Relaxed structures: amorphous Si65Ba23Al12 oxide

A learned potential made each cell by melting and quenching, and DFT then relaxed it at 0 K.

A cell of the glass, with its volume free (Al4Ba9O63Si24), relaxed in r2SCAN+rVV10:
100
Lattice="11.4105 0 0 0 11.4105 0 0 0 11.4105" pbc="T T T"
O 0.869 4.608 0.097
O 0.504 7.281 0.226
O 4.469 9.781 0.435
O 9.806 5.63 0.504
O 11.047 0.793 0.573
O 7.548 8.024 0.577
Ba 1.845 2.305 0.836
Si 0.037 5.837 0.783
Ba 1.801 9.711 0.893
Ba 9.162 2.99 1.169
Si 5.563 4.449 1.24
O 3.083 7.456 1.405
O 8.811 11.354 1.444
O 7.073 4.154 1.558
O 4.49 3.224 1.657
O 6.384 10.654 1.849
Si 10.441 11.348 1.806
O 5.124 5.825 1.983
Si 5.078 9.77 1.959
O 10.923 9.836 1.998
O 0.273 5.733 2.382
Si 4.178 7.051 2.459
O 5.282 8.29 2.609
Si 7.755 10.928 2.646
O 1.821 0.409 2.654
O 0.015 2.96 2.866
O 4 10.487 2.927
Ba 7.891 6.958 2.953
Si 3.992 3.149 3.212
O 10.46 0.585 3.314
O 2.535 3.823 3.299
Al 0.88 4.434 3.295
O 7.456 0.946 3.423
O 8.25 9.702 3.522
Si 3.051 0.213 3.618
O 3.879 1.637 3.827
O 3.597 6.635 3.933
O 5.116 3.978 3.976
Si 10.836 2.002 4.056
O 9.309 2.658 4.236
O 10.119 6.961 4.584
Si 8.026 1.774 4.681
Ba 10.409 9.54 4.826
O 0.511 4.805 4.95
O 1.257 7.287 5.149
O 2.717 11.077 5.145
Si 6.108 4.123 5.23
O 6.965 5.483 5.177
O 6.937 2.749 5.334
Si 11.339 6.276 5.333
Si 2.856 7.09 5.291
O 0.241 1.776 5.383
O 3.417 8.548 5.64
O 8.456 0.702 5.822
Ba 2.154 3.06 6.262
Si 3.192 9.997 6.265
O 5.045 4.116 6.479
O 3.217 6.005 6.49
O 8.052 7.821 6.738
Al 7.361 6.243 6.797
O 4.652 10.35 6.841
O 11.149 6.152 6.954
Si 4.576 5.474 7.263
Si 8.058 0.654 7.399
O 5.719 6.539 7.399
O 2.072 9.957 7.47
O 6.471 0.605 7.619
O 7.992 4.741 7.57
O 10.38 8.634 7.778
Al 8.627 8.935 7.922
O 8.811 10.752 7.937
Si 5.09 11.343 8.026
O 3.924 1.052 8.102
O 8.542 2.051 8.116
Si 11.059 7.214 8.16
O 1.721 2.346 8.644
Si 7.962 3.538 8.625
O 1.229 7.622 8.555
O 4.151 4.822 8.712
Si 1.7 9.173 8.872
Ba 11.154 0.821 9.237
O 6.412 3.283 9.153
Si 2.97 1.591 9.331
O 10.271 6.532 9.375
O 5.228 10.536 9.424
O 7.892 8.712 9.484
Si 5.015 3.831 9.725
O 3.107 8.936 9.744
O 0.619 9.905 9.772
O 8.946 3.833 9.9
O 3.967 2.66 10.116
O 7.518 6.184 10.095
O 5.459 7.952 10.237
Al 9.133 5.558 10.266
Si 4.613 9.324 10.289
O 2.447 0.537 10.401
Si 7.087 7.689 10.487
Ba 2.692 6.24 10.579
O 5.161 4.706 11.077
Ba 9.928 8.813 11.204

A cell of the glass, with its volume free (Al4Ba8O62Si24), relaxed in r2SCAN+rVV10:
98
Lattice="11.394 0 0 0 11.394 0 0 0 11.394" pbc="T T T"
O 7.544 2.341 0.184
O 8.312 5.306 0.208
Ba 8.356 7.904 0.189
O 6.31 0.034 0.336
Ba 2.338 0.954 0.337
Si 10.346 0.541 0.559
O 5.765 8.833 0.577
O 0.12 10.807 0.559
O 3.414 3.868 0.808
Ba 3.413 8.079 0.822
O 5.765 5.205 0.851
Si 0.353 9.225 1.051
O 10.34 4 1.198
Si 6.146 10.156 1.336
Si 4.606 4.581 1.691
O 10.36 8.729 1.669
O 7.612 9.883 2.044
O 9.957 0.996 2.102
O 1.544 9.263 2.15
Ba 7.92 3.787 2.302
Al 0.121 4.128 2.426
O 1.185 5.528 2.392
O 1.145 2.668 2.569
O 3.84 5.738 2.629
O 5.121 10.555 2.59
O 5.23 3.376 2.658
Si 2.418 5.57 3.408
Si 10.009 0.477 3.622
Si 8.047 9.53 3.564
O 3.425 1.838 3.699
O 8.349 7.977 3.821
Si 2.045 2.674 3.891
O 10.622 4.251 3.91
O 9.37 10.409 3.9
O 0.153 0.142 4.026
Si 4.898 2.486 3.992
Ba 11.339 8.451 4.018
O 5.862 1.184 4.106
Si 5.555 10.963 4.134
O 2.513 4.18 4.266
O 9.312 1.596 4.545
O 2.153 6.735 4.516
O 6.894 10.146 4.507
O 6.834 5.66 4.88
O 1.342 2.093 5.239
O 5.058 3.545 5.215
Al 8.107 6.855 5.173
O 4.556 10.491 5.296
Si 0.911 0.53 5.4
O 7.544 3.236 5.428
Si 10.562 4.77 5.437
O 9.658 6.107 5.453
O 2.1 10.883 5.577
Si 6.397 4.365 5.788
Si 8.855 2.412 5.889
O 0.656 5.125 6.055
Si 1.727 6.385 6.098
O 9.957 3.521 6.305
Si 3.52 11.118 6.402
O 0.827 7.706 6.46
O 7.693 7.889 6.513
O 11.296 0.392 6.636
O 3.784 1.224 6.776
O 3.016 6.1 6.958
O 8.499 1.4 7.083
O 6.146 4.786 7.3
Ba 2.864 3.448 7.456
Ba 5.265 7.249 7.652
O 10.037 8.454 7.737
O 3.413 10.104 7.705
O 8.121 10.217 7.699
Si 8.397 8.59 7.815
Si 0.189 8.018 7.951
Si 0.054 0.792 8.21
Si 8.541 0.271 8.255
O 0.174 2.375 8.365
O 1.083 9.227 8.522
O 10.071 0.2 8.843
O 1.469 0.274 8.856
O 0.398 6.726 8.854
Si 2.293 10.222 8.937
O 7.666 7.958 9.085
O 7.501 0.787 9.406
O 4.03 4.345 9.648
Ba 6.695 4.16 9.912
Al 11.372 2.989 9.982
O 10.056 4.095 9.972
O 1.634 3.436 10.385
O 2.983 10.167 10.365
Al 0.731 6.778 10.557
Si 2.86 4.461 10.733
O 2.267 5.969 10.913
Si 7.563 0.847 11.054
O 11.094 1.701 11.144
O 0.909 8.385 11.177
Si 9.843 4.927 11.337
O 10.695 6.278 11.36
O 8.935 11.391 11.38

A cell of the glass, with its volume free (Al4Ba9O63Si24), relaxed in r2SCAN+rVV10:
100
Lattice="11.6382 0 0 0 11.6382 0 0 0 11.6382" pbc="T T T"
O 6.062 7.259 0.013
Ba 7.266 1.941 0.328
O 4.414 9.434 0.279
O 8.914 11.437 0.313
Ba 2.18 0.614 0.426
O 1.823 8.246 0.431
O 0.111 5.837 0.802
O 11.544 0.373 1.061
Si 11.52 4.301 1.176
Al 0.588 7.418 1.347
Al 3.144 8.923 1.339
O 8.43 8.917 1.342
Si 2.904 3.987 1.436
Si 10.037 0.238 1.453
O 1.345 3.571 1.464
O 10.985 8.571 1.529
O 3.754 2.68 1.86
O 9.389 1.649 1.993
O 5.721 0.868 2.119
O 8 3.834 2.135
Ba 6.56 6.008 2.11
Si 9.731 9.153 2.296
O 2.993 10.384 2.301
O 3.874 7.7 2.432
Ba 6.146 9.971 2.386
O 10.632 3.991 2.495
O 3.228 5.195 2.458
O 9.816 10.742 2.641
Si 9.278 3.09 2.735
Si 4.728 1.82 2.904
O 1.295 7.112 2.933
Si 2.826 6.666 3.081
O 5.582 3.034 3.631
O 7.032 7.828 3.837
O 9.606 8.442 3.772
O 3.74 1.016 3.917
Al 3.286 10.92 3.919
O 9.255 2.684 4.334
O 4.62 9.89 4.612
O 2.931 6.58 4.708
Si 8.268 8.26 4.722
Si 5.964 3.795 4.987
O 5.072 5.131 4.991
O 1.951 10.663 4.997
O 7.493 4.299 5.211
O 7.998 9.76 5.399
Ba 0.311 8.351 5.472
Si 8.768 3.363 5.704
Si 4.128 6.213 5.711
O 8.825 7.241 5.856
O 5.017 7.5 6.042
Si 4.706 9.109 6.031
O 6.739 0.364 6.233
O 5.555 2.793 6.205
Ba 2.382 2.327 6.315
O 10.058 4.059 6.367
Si 7.248 10.505 6.621
Si 2.269 10.569 6.612
O 3.316 9.268 6.816
O 8.087 2.441 6.873
Si 6.598 1.788 6.984
O 3.455 5.496 7.009
O 5.889 9.706 6.975
O 3.185 0.164 7.087
O 0.92 4.694 7.195
O 0.942 10.04 7.288
Si 9.169 7.227 7.465
O 0.625 1.39 7.637
Si 10.937 4.706 7.557
O 10.476 6.245 7.635
O 1.468 7.274 7.559
O 9.926 8.7 7.661
Si 2.008 5.83 7.761
O 8.117 10.6 7.978
O 5.919 1.649 8.44
O 7.954 6.886 8.375
Si 9.479 9.962 8.62
O 10.635 11.044 8.639
Si 0.246 0.463 8.879
O 10.765 3.976 8.975
O 3.822 3.344 9.097
Ba 5.827 6.059 9.189
Ba 4.409 10.908 9.15
O 2.349 5.492 9.333
O 4.931 8.428 9.548
Ba 0.775 8.803 9.572
Si 5.174 2.529 9.687
O 1.444 11.361 9.723
O 11.087 1.484 9.957
Si 11.402 3.027 10.129
Si 2.717 4.087 10.054
O 9.345 9.33 10.089
O 1.404 3.173 10.186
O 6.217 3.61 10.212
O 4.693 1.395 10.698
Si 5.548 8.647 11.012
O 6.701 9.839 11.043
Al 8.388 9.827 11.441
O 10.822 3.547 11.55
O 3.315 4.39 11.54

A cell of the glass, with its volume free (Al6Ba8O65Si24), relaxed in r2SCAN+rVV10:
103
Lattice="11.6102 0 0 0 11.6102 0 0 0 11.6102" pbc="T T T"
Al 5.941 0.26 0.02
Si 9.729 2.312 0.015
O 8.998 6.952 -0.001
O 0.95 7.054 0.083
O 9.461 9.631 0.095
O 8.437 3.247 0.177
Ba 3.626 6.539 0.547
O 7.277 10.92 0.59
Si 8.86 11.026 0.674
O 10.523 4.984 0.95
O 6.149 3.936 1.138
Si 9.676 6.342 1.321
O 0.666 9.322 1.25
O 2.722 10.85 1.437
O 5.11 0.367 1.533
Si 0.61 7.733 1.527
O 10.333 2.45 1.638
O 0.271 0.295 1.683
O 3.676 4.278 1.958
O 10.691 7.405 1.968
Si 1.208 10.642 1.986
Si 11.04 3.931 2.094
O 0.97 3.681 2.242
O 9.251 11.288 2.222
Si 3.705 0.249 2.263
Si 5.232 4.215 2.423
O 8.561 5.975 2.441
Al 10.507 0.843 2.587
O 2.915 1.574 2.607
O 1.623 7.222 2.679
Al 2.531 3.239 2.789
O 5.612 5.684 3.008
Ba 6.732 10.506 3.298
O 10.441 4.481 3.49
O 5.34 3.045 3.558
O 1.229 10.426 3.578
O 4.129 11.047 3.65
Si 9.181 5.479 3.861
O 5.985 8.103 4.118
O 10.313 1.278 4.243
Si 5.26 6.691 4.28
O 3.668 6.601 4.508
Al 1.956 6.985 4.455
O 2.893 3.418 4.553
O 8.215 4.474 4.691
O 7.605 0.814 4.782
O 9.604 6.718 4.792
Si 4.379 2.851 4.866
Si 1.452 10.04 5.118
Si 9.081 1.104 5.285
O 1.885 8.522 5.317
Si 4.113 11.329 5.261
O 4.324 1.335 5.428
O 0.797 6.028 5.395
O 6.018 6.043 5.635
O 2.626 10.956 5.798
O 0.075 10.376 5.862
Al 10.839 6.429 6.038
O 5.327 10.641 6.02
O 5.171 3.535 6.096
Si 8.72 4.035 6.177
O 9.057 2.456 6.264
Ba 7.461 8.275 6.444
O 9.396 11.497 6.375
Ba 0.945 3.381 6.685
Si 5.906 4.847 6.72
O 10.029 4.875 6.686
Si 10.916 11.261 6.973
O 7.409 4.267 7.127
O 10.637 7.768 7.147
Ba 6.419 1.102 7.26
O 11.599 1.008 7.41
O 5.046 5.267 7.968
Ba 3.284 8.759 7.958
O 5.743 8.616 8.345
O 10.74 10.237 8.256
Si 10.895 8.617 8.488
O 7.55 6.774 8.578
O 4.36 1.733 8.765
O 1.975 2.976 8.869
O 2.757 11.071 8.997
O 0.703 8.422 9.261
O 0.156 5.868 9.372
Si 6.478 7.656 9.403
Ba 9.416 5.078 9.488
O 9.72 8.221 9.521
Si 3.832 0.39 9.688
Si 3.325 2.778 9.667
Al 5.309 5.09 9.653
O 2.715 6.92 9.827
Ba 0.585 0.721 9.926
Si 1.127 6.945 9.992
O 6.763 4.248 10.145
O 4.04 4.069 10.316
O 5.494 6.707 10.329
O 5.079 11.197 10.293
O 10.693 2.787 10.493
O 7.292 8.607 10.512
O 3.101 1.488 10.754
Si 8.839 8.406 10.841
O 6.415 1.808 11.077
Si 6.847 3.289 11.43
O 9.458 0.7 11.453

A cell of the glass, with its volume free (Al4Ba9O63Si24), relaxed in r2SCAN+rVV10:
100
Lattice="11.6935 0 0 0 11.6935 0 0 0 11.6935" pbc="T T T"
Al 2.617 2.347 0.015
Si 3.275 5.169 0.017
O 4.127 1.452 0.132
O 11.113 6.698 0.116
Si 3.206 9.63 0.066
O 10.714 10.144 0.151
Si 0.476 10.729 0.169
O 6.155 10.954 0.171
O 3.976 8.231 0.254
O 1.893 5.916 0.36
O 1.613 9.544 0.389
O 6.896 4.125 0.463
Si 8.533 4.209 0.501
O 6.061 6.846 0.62
Al 4.886 0.175 1.018
Si 0.572 6.271 1.247
O 0.702 0.207 1.263
O 4.194 4.859 1.308
O 3.728 10.568 1.277
Al 5.888 5.255 1.387
O 1.829 2.559 1.511
O 9.09 4.33 1.991
Ba 10.012 8.546 2.001
O 0.12 4.991 2.121
Si 0.786 1.568 2.213
O 0.723 7.497 2.273
Ba 5.905 8.923 2.293
O 11.117 2.296 2.627
O 5.525 0.219 2.663
Al 10.585 3.956 2.806
O 8.047 7.346 3.023
O 6.285 5.28 3.08
Ba 1.824 9.62 3.358
O 1.54 0.968 3.556
O 10.8 10.32 3.723
O 3.992 8.195 3.818
Si 7.248 6.301 3.907
Si 5.142 0.442 4.186
O 3.989 1.543 4.378
O 10.449 4.506 4.526
Ba 1.388 5.674 4.715
Si 2.376 1.698 4.752
O 6.234 7.194 4.841
O 4.629 10.767 4.938
O 6.433 0.98 5.034
O 7.98 5.336 5.011
O 2.236 3.225 5.098
Si 4.617 7.449 5.095
Si 10.231 10.777 5.117
O 8.67 11.261 5.14
Ba 5.058 3.939 5.201
O 0.86 8.199 5.35
O 3.882 6.109 5.537
Si 9.381 4.866 5.673
O 11.129 0.268 5.865
Si 7.457 0.162 6.011
O 2.103 0.624 5.982
O 10.298 9.528 6.227
O 4.835 8.528 6.359
Si 5.026 10.113 6.388
Si 0.102 8.873 6.544
O 9.052 3.562 6.625
O 6.603 10.573 6.619
Si 0.79 0.076 6.73
O 9.798 6.093 6.714
O 7.977 1.187 7.137
O 0.914 10.197 7.156
O 0.509 5.249 7.259
O 6.398 3.36 7.376
Si 7.882 2.8 7.492
O 4.143 10.598 7.632
Si 11.106 6.278 7.735
O 11.461 7.878 7.807
O 0.626 0.912 8.131
Ba 7.427 8.114 8.262
Ba 11.381 3.337 8.883
O 3 0.68 9.065
O 8.371 2.95 9.056
Si 4.077 11.173 9.131
O 10.667 5.844 9.274
Ba 10.201 10.212 9.332
O 5.497 0.154 9.477
Si 1.453 0.733 9.538
O 7.694 10.343 9.621
O 10.081 1.076 9.765
O 5.715 8.029 9.86
Ba 5.496 3.067 10.002
O 9.287 7.872 10.147
Si 8.845 1.896 10.271
O 3.548 10.153 10.26
O 0.888 11.136 10.304
Si 6.779 11.345 10.417
O 1.321 1.983 10.504
O 4.204 5.998 10.635
Si 9.981 6.536 10.629
O 7.472 1.129 10.676
O 3.069 3.807 10.875
Si 5.069 7.311 11.089
O 8.926 5.448 11.207
O 9.209 2.898 11.488

A cell of the glass, with its volume free (Al4Ba8O62Si24), relaxed in r2SCAN+rVV10:
98
Lattice="11.3712 0 0 0 11.3712 0 0 0 11.3712" pbc="T T T"
Si 8.977 4.997 0.171
Si 3.378 1.854 0.635
O 0.015 6.956 0.785
O 4.385 0.603 0.984
O 8.497 6.405 1.015
O 2.105 9.222 0.995
Si 2.787 7.728 1.124
O 0.108 10.874 1.176
Ba 7.064 2.227 1.25
Si 7.668 7.757 1.275
O 9.362 3.978 1.371
O 4.332 8.127 1.366
Ba 0.156 2.244 1.651
O 2.789 2.467 2.004
Si 1.026 9.858 2.048
O 8.486 8.918 2.052
O 2.102 6.895 2.331
Si 0.411 7.059 2.303
O 6.061 9.917 2.346
O 6.508 7.338 2.403
O 8.078 0.25 2.507
Si 5.337 8.48 2.567
O 0.236 8.647 2.768
Si 7.671 10.146 2.805
O 1.765 10.807 3.137
O 11.123 5.958 3.235
O 5.981 2.846 3.447
Ba 4.285 0.797 3.554
Ba 8.738 5.514 3.672
O 0.09 1.365 3.94
O 4.516 8.615 3.939
Si 0.896 0.107 4.415
O 7.599 9.592 4.358
Si 6.033 3.381 4.938
O 5.396 4.91 5.009
Ba 1.285 4.986 4.957
O 0.192 10.197 5.102
O 9.808 8.307 5.293
O 2.137 0.578 5.412
O 7.577 3.663 5.411
Si 4 8.405 5.456
O 3.686 6.825 5.589
O 0.8 7.349 5.569
Si 8.471 9.144 5.63
O 9.985 4.408 5.772
Si 11.368 8.705 5.776
O 2.799 9.418 5.782
O 5.235 2.424 5.952
O 9.26 1.796 6.177
Si 4.641 5.654 6.216
Si 8.891 3.387 6.356
O 8.835 10.478 6.435
O 7.661 8.01 6.507
O 5.174 8.751 6.513
Si 2.856 10.915 6.466
O 4.388 11.329 6.529
O 3.553 4.629 6.82
Si 8.591 0.581 7.015
Al 5.37 1.222 7.208
O 5.72 6.325 7.24
O 7.043 0.806 7.324
Si 6.255 7.866 7.308
O 11.327 9.007 7.378
O 1.039 4.249 7.619
Ba 10.282 6.187 7.748
O 2.013 10.962 7.835
O 8.555 3.692 7.932
Si 2.509 4.639 8.084
O 9.438 0.593 8.432
Al 1.059 9.599 8.567
O 2.62 6.125 8.684
O 4.586 1.376 8.81
Ba 0.838 1.735 8.85
O 6.427 8.425 8.806
O 5.795 3.631 8.916
O 3.073 3.506 9.093
O 2.543 8.736 9.091
Al 7.476 3.388 9.3
Si 4.526 2.858 9.517
O 8.939 7.759 9.473
Si 2.064 7.289 9.64
O 0.457 7.442 9.573
Si 8.577 0.416 9.808
Si 7.702 8.703 9.83
O 7.788 10.358 9.812
O 0.404 10.556 9.88
O 7.659 1.72 10.006
Ba 4.145 10.491 10.32
O 10.032 5.571 10.466
O 7.734 4.341 10.737
Al 10.44 7.361 10.726
O 9.724 0.381 10.978
O 2.187 1.432 10.979
O 4.481 2.828 11.144
O 2.739 6.984 11.08
Si 10.756 10.458 11.129
O 10.08 9.045 11.244
O 7.023 8.333 11.283
